Relaxed structures: amorphous Al77Hf23 oxynitride with 49% N

A learned potential made each cell by melting and quenching, and DFT then relaxed it at 0 K.

A cell of the glass, with its volume free (Al34Hf10N28O29), relaxed in r2SCAN+rVV10:
101
Lattice="10.472 0 0 0 10.472 0 0 0 10.472" pbc="T T T"
O 6.385 1.766 0.132
Al 7.324 3.26 0.105
Al 1.111 9.008 0.589
Al 1.743 1.683 0.725
Al 8.835 8.738 0.704
Al 3.84 0.118 0.776
O 3.579 1.936 0.942
Al 10.316 4.244 0.931
Al 7.416 5.871 1.04
Al 2.464 6.132 1.096
N 8.518 3.98 1.215
Al 4.936 7.861 1.383
N 2.036 10.38 1.373
Hf 6.864 0.32 1.498
O 10.356 8.39 1.716
N 0.724 2.736 1.804
N 5.084 9.681 1.848
N 0.96 5.4 1.94
O 3.333 7.321 2.14
N 5.985 6.602 2.239
O 7.958 9.114 2.288
O 8.532 1.078 2.499
Al 4.189 2.535 2.477
N 3.62 4.26 2.676
N 8.506 6.052 2.713
O 5.606 1.463 2.926
Al 1.808 3.974 2.868
Hf 10.279 6.906 2.949
Al 10.029 1.914 3.003
Al 8.227 4.241 3.002
Al 2.01 0.174 3.267
O 2.958 1.721 3.575
N 6.577 3.871 3.628
Hf 5.101 5.267 3.663
Hf 7.292 7.461 3.799
Al 5.06 10.209 3.763
Al 2.987 7.737 3.857
O 9.473 3.331 3.965
N 0.311 0.562 4.084
Hf 8.63 10.046 4.094
O 1.38 7.173 4.207
N 3.222 9.521 4.161
N 9.278 8.114 4.547
N 6.656 9.372 4.62
O 1.587 3.635 4.68
Hf 6.298 2.284 4.913
O 3.992 6.699 4.886
Al 2.916 2.482 5.232
O 8.051 1.286 5.266
N 6.68 6.232 5.263
N 5.006 0.77 5.4
O 4.357 3.534 5.448
Al 10.47 3.853 5.37
O 9.663 5.408 5.47
Al 3.509 10.284 5.846
Al 0.714 0.396 5.881
Hf 0.224 7.272 5.931
Al 7.929 5.072 5.952
O 0.967 9.136 6.283
N 2.331 1.151 6.469
O 1.828 6.168 6.535
Al 6.071 9.899 6.507
Al 3.571 6.51 6.598
N 6.92 3.499 6.663
O 10.143 3.12 6.94
Al 6.466 6.738 7.018
O 4.379 9.247 6.986
Al 4.993 3.812 7.076
O 9.887 0.447 7.172
Hf 8.259 1.754 7.3
N 4.975 5.643 7.567
N 7.983 5.812 7.674
O 6.712 8.361 7.667
N 6.73 0.643 7.773
O 2.01 4.275 8.023
N 10.408 7.346 8.097
O 3.128 7.429 8.092
Hf 0.196 9.378 8.255
Al 2.804 1.047 8.406
N 4.376 2.654 8.383
Al 7.211 4.369 8.391
Al 0.55 3.392 8.455
Hf 1.693 6.209 8.699
Al 3.922 8.87 8.74
O 2.02 9.791 8.757
Al 5.533 1.296 9.003
O 8.208 2.982 9.004
Al 9.139 6.351 8.964
Al 3.073 3.556 9.329
N 1.63 2.193 9.436
N 4.21 0.097 9.457
Al 4.884 5.84 9.528
Al 6.799 8.281 9.477
O 10.377 4.829 9.565
N 6.408 4.809 10.05
N 5.08 7.714 9.967
N 3.207 5.227 10.134
O 10.106 9.613 10.163
N 8.194 7.182 10.323
O 7.428 9.694 10.361
O 1.728 7.45 10.466

A cell of the glass, with its volume free (Al34Hf10N28O29), relaxed in r2SCAN+rVV10:
101
Lattice="10.5117 0 0 0 10.5117 0 0 0 10.5117" pbc="T T T"
O 8.098 2.208 0.02
O 3.04 0.305 0.346
Al 2.036 4.315 0.284
N 0.605 5.544 0.308
N 6.54 5.751 0.37
Hf 1.956 7.236 0.429
Al 9.419 3.252 0.524
O 10.348 1.752 0.954
Al 1.592 1.062 1.127
N 8.739 10.087 1.063
Al 6.725 7.358 1.225
Al 10.169 8.883 1.176
Al 4.593 10.275 1.202
N 3.426 5.203 1.346
N 2.193 2.811 1.446
O 5.456 8.544 1.559
Hf 4.39 3.223 1.76
N 8.964 4.414 1.8
Al 7.247 4.908 1.829
Al 10.289 5.643 1.976
N 0.881 10.117 2.129
O 9.711 7.38 2.168
O 4.882 1.3 2.258
N 2.302 7.539 2.413
Hf 9.641 0.597 2.772
N 6.067 3.988 2.867
O 3.75 9.785 2.911
Al 2.718 5.864 2.966
Al 1.443 3.289 3.074
N 7.029 6.812 3.052
Al 2.06 9.161 3.174
N 0.974 5.059 3.35
Hf 5.035 8.047 3.496
Al 8.683 7.664 3.645
Al 4.759 0.536 3.899
N 0.591 1.888 3.951
O 4.301 5.906 4.001
N 8.99 9.507 4.035
N 8.381 1.702 4.066
Al 7.028 2.96 4.079
O 2.993 3.144 4.109
O 6.028 9.689 4.1
Al 6.162 5.462 4.328
Al 7.501 0.086 4.647
O 6.012 1.583 4.704
Al 2.14 1.613 4.907
O 3.565 8.122 4.904
O 1.43 9.462 4.894
Al 9.73 2.277 5.189
N 9.65 7.124 5.21
Al 10.293 8.978 5.317
N 3.644 0.726 5.369
Hf 0.253 5.382 5.425
N 6.938 4.211 5.47
O 5.803 7.07 5.509
Al 3.864 6.562 5.729
Al 2.985 3.846 5.78
N 2.268 5.489 5.86
N 9.765 3.778 6.32
Hf 3.143 9.53 6.284
O 7.452 9.935 6.319
O 1.781 2.603 6.354
O 9.797 1.172 6.622
Hf 5.539 2.339 6.562
Al 6.526 8.353 6.619
N 4.324 3.87 6.936
Al 7.999 4.029 7.035
Al 9.492 7.362 7.145
O 5.046 9.08 7.249
N 10.144 9.083 7.194
O 3.247 7.231 7.327
Al 8.826 10.381 7.389
O 7.772 7.551 7.602
Al 2.099 5.907 7.704
N 0.285 6.177 7.715
N 7.127 2.558 7.771
Hf 0.472 2.34 7.893
N 2.546 9.752 8.213
O 4.602 1.528 8.259
Al 4.284 8.06 8.502
Al 3.682 3.285 8.604
O 8.343 5.249 8.589
O 5.518 6.709 8.599
Al 0.774 9.455 8.666
O 2.279 2.158 8.936
O 8.133 0.047 8.995
O 0.113 0.647 9.075
Al 3.272 0.636 9.112
N 2.743 4.866 9.107
Al 7.214 6.576 9.121
Al 10.117 5.303 9.17
O 10.216 3.507 9.381
Hf 6.325 1.916 9.567
O 3.716 7.559 10.082
N 4.876 3.34 10.244
Hf 4.622 5.547 10.152
N 0.575 8.466 10.182
N 5.742 0.06 10.308
Al 9.263 0.791 10.263
O 7.554 7.969 10.273
Al 7.324 9.701 10.361

A cell of the glass, with its volume free (Al34Hf10N28O29), relaxed in r2SCAN+rVV10:
101
Lattice="10.55 0 0 0 10.55 0 0 0 10.55" pbc="T T T"
Al 1.227 0.5 0.178
Al 1.07 3.96 0.381
O 0.065 6.998 0.477
Al 4.462 7.937 0.555
Al 9.004 2.322 0.662
N 5.319 9.509 0.789
N 8.068 5.516 0.901
N 5.159 4.277 1.042
O 8.767 8.846 1.093
Al 9.122 7.035 1.304
O 2.79 7.744 1.253
O 2.525 0.183 1.488
O 10.409 3.47 1.641
O 2.344 4.543 1.556
Al 6.317 5.476 1.646
O 5.663 7.108 1.603
Al 4.239 10.438 1.892
O 4.99 1.426 2.374
N 10.479 0.405 2.499
N 8.341 2.465 2.47
Al 6.07 8.686 2.534
Al 8.974 9.907 2.574
Al 6.772 1.603 2.927
Hf 8.753 4.628 2.942
Al 1.645 0.189 3.008
Al 2.776 8.033 2.991
N 7.214 10.384 3.028
N 9.446 6.624 3.127
N 4.361 9.024 3.233
Hf 10.335 2.228 3.279
Al 2.304 4.826 3.278
O 6.775 5.065 3.3
O 1.93 1.858 3.715
N 2.27 6.553 3.925
Hf 4.086 2.248 4.045
O 6.999 8.026 3.969
Al 0.425 6.321 4.086
N 1.874 9.314 4.063
O 3.671 4.24 4.208
N 0.52 4.402 4.172
O 9.323 9.129 4.21
O 6.105 2.514 4.347
Al 8.551 7.433 4.572
Al 7.199 9.701 4.732
Al 6.624 4.146 4.817
N 8.42 4.194 5.044
Al 0.369 9.069 5.018
Al 3.78 9.358 4.967
N 3.727 0.6 5.106
O 10.282 1.841 5.358
N 0.328 7.362 5.621
Al 2.172 7.046 5.864
O 5.817 9.666 5.864
Hf 10.121 3.936 5.962
Al 3.883 4.502 5.99
Hf 1.961 1.554 6.087
N 5.693 4.892 6.232
O 8.173 10.269 6.183
N 3.664 2.734 6.37
N 8.228 7.263 6.406
Al 9.555 0.691 6.503
O 0.487 10.175 6.529
N 3.211 8.42 6.578
O 2.569 5.499 6.692
Hf 4.838 0.713 6.858
Al 6.949 6.076 7.022
Al 9.95 7.251 7.297
O 10.315 5.422 7.399
N 6.29 1.995 7.474
N 1.145 3.016 7.515
Hf 7.258 8.989 7.596
N 2.779 0.557 7.72
Al 5.922 3.754 7.737
O 9.216 1.786 7.819
O 6.014 7.364 7.777
Al 1.829 9.457 7.812
Al 1.383 4.869 7.945
Al 4.394 7.992 7.994
O 1.049 7.745 8.079
O 7.346 4.872 8.329
O 5.096 9.654 8.325
O 9.089 8.522 8.587
Al 7.6 1.588 8.666
Hf 3.088 2.34 8.758
Al 0.033 2.268 8.983
N 4.545 3.875 8.988
N 7.392 10.382 9.243
N 3.873 7.146 9.558
N 1.765 5.199 9.67
O 1.573 9.583 9.678
O 9.81 3.668 9.842
Al 5.645 10.433 9.848
Al 8.153 4.462 9.887
O 4.7 1.407 9.983
Hf 1.626 7.425 10.032
Al 8.958 9.752 9.993
N 1.624 2.265 10.166
N 7.414 2.716 10.169
N 9.924 0.822 10.296
Al 5.568 2.948 10.443
Hf 3.766 5.17 10.371

A cell of the glass, with its volume free (Al34Hf10N28O29), relaxed in r2SCAN+rVV10:
101
Lattice="10.5327 0 0 0 10.5327 0 0 0 10.5327" pbc="T T T"
Al 8.288 2.811 0.028
O 6.355 8.767 0.102
O 4.583 6.362 0.307
Hf 3.138 3.973 0.409
Al 8.719 5.584 0.362
N 6.554 1.373 0.643
N 9.783 1.869 0.638
N 0.68 9.766 0.741
O 3.639 0.207 1.136
N 1.866 2.535 1.183
Al 0.701 6.415 1.195
N 7.565 3.947 1.255
Al 9.917 0.261 1.532
Hf 5.721 10.272 1.452
O 7.864 6.555 1.635
O 2.197 7.576 1.556
N 10.179 4.944 1.713
Al 6.247 2.75 1.767
Al 3.795 6.965 1.753
N 4.457 3.135 1.891
O 8.555 9.706 2.071
Al 3.257 1.747 2.215
Hf 0.066 3.138 2.274
Al 1.188 8.813 2.268
Al 8.649 7.899 2.406
O 3.347 5.426 2.535
O 4.819 8.169 2.507
N 10.423 7.638 2.71
Hf 7.891 4.836 3.038
O 0.291 0.619 3.146
N 6.333 0.438 3.288
Al 4.768 4.3 3.286
O 6.385 3.248 3.548
O 2.094 9.219 3.712
Al 7.706 9.838 3.73
N 5.984 5.616 3.758
Al 5.759 7.452 3.819
N 9.137 2.856 3.921
N 7.488 8.059 3.926
O 1.262 3.867 3.969
Al 2.367 5.271 3.976
N 3.125 1.53 4.062
Al 1.824 0.265 4.474
N 9.247 5.732 4.512
Al 0.015 7.179 4.477
Al 9.914 1.242 4.573
Hf 7.17 1.791 4.652
O 3.72 4.395 4.851
N 1.835 6.756 4.949
Al 3.083 8.313 4.979
N 8.529 0.201 5.071
Al 2.221 2.823 5.211
Al 8.156 7.025 5.366
N 4.67 7.427 5.399
Hf 9.955 4.188 5.569
Al 5.425 5.487 5.597
Al 4.015 0.931 5.687
N 0.812 1.384 5.7
O 3.11 9.929 5.784
N 9.63 8.078 5.877
O 5.75 1.21 5.984
O 1.383 4.264 6.411
O 8.391 3.215 6.472
N 6.91 6.271 6.491
Al 2.031 5.901 6.557
N 3.09 2.118 6.78
Al 8.759 9.563 6.768
O 5.592 4.13 6.857
Al 5.796 7.705 6.9
N 6.923 9.102 7.226
Al 6.55 0.367 7.322
N 9.59 5.498 7.399
Al 1.43 1.534 7.502
Al 10.089 7.321 7.487
O 8.324 0.586 7.598
O 3.418 5.609 7.596
Hf 3.902 3.643 7.777
Al 8.774 2.187 7.901
Hf 7.623 4.841 7.89
O 1.289 6.831 7.858
O 10.484 2.277 8.305
O 9.898 8.909 8.32
N 5.056 7.648 8.624
N 5.371 0.418 8.699
N 7.39 2.839 8.909
Al 5.908 9.259 8.933
Hf 0.442 5.077 9.051
O 1.784 0.847 9.186
O 1.915 3.487 9.192
Hf 3.136 6.985 9.186
Al 5.908 1.905 9.549
O 2.185 8.711 9.509
O 4.578 3.199 9.589
O 7.339 5.953 9.601
O 9.344 4.241 9.782
Al 0.263 8.572 9.831
Al 0.816 2.137 10.05
Al 6.061 7.026 10.129
N 10.172 6.843 10.208
N 2.069 5.677 10.4
Al 2.323 10.253 10.432

A cell of the glass, with its volume free (Al34Hf10N28O29), relaxed in r2SCAN+rVV10:
101
Lattice="10.5212 0 0 0 10.5212 0 0 0 10.5212" pbc="T T T"
N 0.868 2.934 0.23
N 7.175 8.808 0.281
N 0.928 0.22 0.472
O 3.663 1.378 0.47
O 3.81 4.059 0.57
Hf 9.784 4.132 0.561
O 0.321 5.987 0.639
Al 2.607 2.806 0.753
O 4.058 7.218 1.116
Al 0.992 9.037 1.122
N 8.289 5.98 1.295
Al 5.222 1.115 1.429
O 6.467 2.514 1.352
Al 3.979 8.964 1.462
Al 9.881 6.747 1.929
Hf 0.515 1.65 2.095
Al 7.077 9.262 2.062
O 10.199 8.506 2.242
N 5.312 9.889 2.159
N 9.383 3.04 2.335
O 2.373 8.93 2.264
N 2.373 2.407 2.57
O 5.52 5.418 2.623
N 8.161 0.099 2.711
Al 4.141 6.493 2.699
Hf 4.2 3.745 2.84
Al 7.195 5.962 2.796
Hf 7.577 2.008 3.034
N 2.901 5.282 3.049
O 7.306 7.812 3.212
O 10.405 5.753 3.252
N 5.344 1.677 3.365
Al 9.618 9.892 3.586
Al 9.447 4.304 3.714
N 0.319 0.715 3.884
O 4.236 7.828 3.871
Al 5.023 10.378 3.948
Al 2.612 8.677 4.048
N 7.783 4.849 4.081
Al 2.75 1.647 4.258
Hf 1.518 5.342 4.425
N 3.215 10.363 4.561
N 3.802 3.193 4.771
Al 7.508 8.453 4.936
N 0.064 3.78 5.047
N 1.658 7.389 5.048
O 7.227 2.065 5.054
Al 0.227 1.984 5.226
Al 5.396 2.323 5.206
N 6.079 9.559 5.23
N 9.218 9.09 5.277
Al 5.042 7.795 5.551
Al 7.938 5.576 5.718
Al 0.061 7.89 5.834
O 1.87 1.753 5.915
O 4.321 6.126 5.938
O 9.623 6.37 6.019
N 6.838 7.075 6.022
Al 3.969 4.418 6.103
O 9.537 1.376 6.38
O 5.577 3.663 6.528
N 2.143 4.797 6.509
Al 8.07 2.388 6.55
O 0.843 9.369 6.736
Hf 2.889 10.324 6.708
N 4.625 1.081 6.75
Al 9.803 10.197 6.757
N 8.386 4.166 6.903
N 3.895 8.54 6.917
Al 6.092 10.453 6.886
Hf 2.697 6.843 7.01
Hf 0.051 4.812 7.115
Al 2.183 2.616 7.513
O 6.963 1.537 7.655
Al 5.297 2.454 7.82
Al 6.566 7.463 7.771
O 0.866 6.7 7.926
O 0.53 3.035 7.993
O 3.669 3.366 8.239
N 6.701 9.251 8.208
N 2.053 0.943 8.464
O 9.414 10.42 8.544
Hf 7.789 4.52 8.749
O 3.578 6.135 9.007
O 9.669 5.239 9.084
N 6.743 6.261 9.089
Hf 0.144 1.501 9.346
O 5.922 3.46 9.281
Al 8.288 9.301 9.316
Al 4.319 4.532 9.486
Al 0.166 6.814 9.563
O 9.211 7.809 9.584
N 8.645 2.829 9.839
Al 5.75 9.574 9.822
Al 2.698 0.215 10.018
Al 3.226 7.5 10.081
N 3.898 9.275 10.108
O 6.038 0.747 10.22
Al 6.971 2.222 10.2
O 1.491 7.969 10.253
Al 7.705 7.052 10.46
